Relaxed structures: I-42d CuGaSe2(101) on P41212 TeO2(110)

3 cells of CuGaSe2(101) on 2 of TeO2(110), with [11-1] along [1-10]; the film is strained by −0.2% and −1.0% in the plane and +0.7% along its normal. The learned potential PET-MAD placed the film on the substrate, for up to three pairs of terminations. DFT then relaxed up to 6 Å on each side of the interface, with the rest of the substrate held and the rest of the film rigid, and the same atoms of each slab alone.

The strained slab of I-42d CuGaSe2(101) alone (30 Cu, 30 Ga and 60 Se atoms), relaxed in r2SCAN+rVV10:
120
Lattice="6.7541 0 0 0 15.2001 0 0 0 38.4" pbc="T T F"
Se 3.032 1.022 7.141
Se 0.781 6.089 7.141
Se 5.284 11.156 7.141
Cu 3.541 3.1 7.787
Cu 1.289 8.166 7.788
Cu 5.792 13.233 7.788
Cu 1.273 1.835 8.427
Cu 5.776 6.901 8.428
Cu 3.524 11.968 8.427
Se 6.371 0.008 8.729
Se 4.119 5.074 8.729
Se 1.868 10.141 8.729
Ga 4.014 0.477 9.246
Ga 1.762 5.544 9.246
Ga 6.265 10.611 9.246
Se 0.712 3.454 9.995
Se 5.215 8.521 9.995
Se 2.964 13.588 9.995
Ga 5.161 3.92 10.604
Ga 2.909 8.987 10.604
Ga 0.658 14.054 10.603
Se 4.035 1.887 11.242
Se 1.784 6.954 11.242
Se 6.287 12.021 11.242
Cu 1.786 2.406 11.856
Cu 6.289 7.473 11.856
Cu 4.038 12.54 11.856
Se 0.651 0.392 12.475
Se 5.154 5.458 12.475
Se 2.902 10.525 12.475
Cu 5.15 0.879 13.106
Cu 2.898 5.946 13.106
Cu 0.647 11.012 13.106
Se 1.776 3.916 13.712
Se 6.279 8.983 13.712
Se 4.027 14.05 13.712
Ga 6.259 4.416 14.361
Ga 4.007 9.483 14.361
Ga 1.756 14.55 14.361
Se 5.139 2.364 14.986
Se 2.888 7.43 14.986
Se 0.636 12.497 14.986
Ga 2.869 2.894 15.618
Ga 0.618 7.961 15.618
Ga 5.121 13.027 15.618
Se 1.738 0.855 16.261
Se 6.241 5.922 16.261
Se 3.99 10.988 16.261
Cu 6.236 1.375 16.872
Cu 3.985 6.442 16.872
Cu 1.734 11.508 16.872
Se 2.854 4.423 17.497
Se 0.603 9.49 17.497
Se 5.105 14.556 17.497
Cu 0.599 4.91 18.129
Cu 5.101 9.977 18.129
Cu 2.85 15.044 18.129
Se 6.23 2.881 18.735
Se 3.979 7.948 18.735
Se 1.727 13.015 18.735
Ga 3.959 3.381 19.384
Ga 1.708 8.448 19.384
Ga 6.21 13.515 19.384
Se 2.839 1.328 20.009
Se 0.588 6.395 20.009
Se 5.091 11.462 20.009
Ga 0.569 1.859 20.64
Ga 5.072 6.926 20.64
Ga 2.821 11.992 20.64
Se 3.941 4.886 21.283
Se 1.69 9.953 21.283
Se 6.193 15.02 21.283
Cu 3.937 0.34 21.895
Cu 1.685 5.407 21.895
Cu 6.188 10.473 21.895
Se 0.554 3.388 22.52
Se 5.057 8.455 22.52
Se 2.806 13.521 22.52
Cu 5.053 3.875 23.151
Cu 2.801 8.942 23.151
Cu 0.55 14.009 23.151
Se 3.93 1.846 23.758
Se 1.679 6.913 23.758
Se 6.182 11.979 23.758
Ga 1.659 2.346 24.406
Ga 6.162 7.413 24.406
Ga 3.911 12.479 24.406
Se 0.54 0.293 25.032
Se 5.042 5.36 25.032
Se 2.791 10.427 25.032
Ga 5.024 0.824 25.663
Ga 2.772 5.89 25.663
Ga 0.521 10.957 25.663
Se 1.643 3.854 26.299
Se 6.146 8.921 26.299
Se 3.894 13.988 26.299
Cu 6.131 4.327 26.926
Cu 3.88 9.394 26.926
Cu 1.628 14.46 26.926
Se 4.971 2.327 27.544
Se 2.72 7.394 27.544
Se 0.469 12.46 27.544
Cu 2.746 2.98 28.254
Cu 0.495 8.047 28.254
Cu 4.997 13.114 28.254
Se 1.591 0.895 28.683
Se 6.093 5.961 28.683
Se 3.842 11.028 28.683
Ga 6.043 1.276 29.474
Ga 3.792 6.342 29.474
Ga 1.54 11.409 29.474
Ga 0.478 4.43 30.075
Ga 4.98 9.497 30.075
Ga 2.729 14.564 30.075
Se 2.815 4.289 30.257
Se 0.564 9.356 30.257
Se 5.067 14.423 30.257
Se 6.06 2.832 31.267
Se 3.809 7.899 31.267
Se 1.557 12.965 31.267
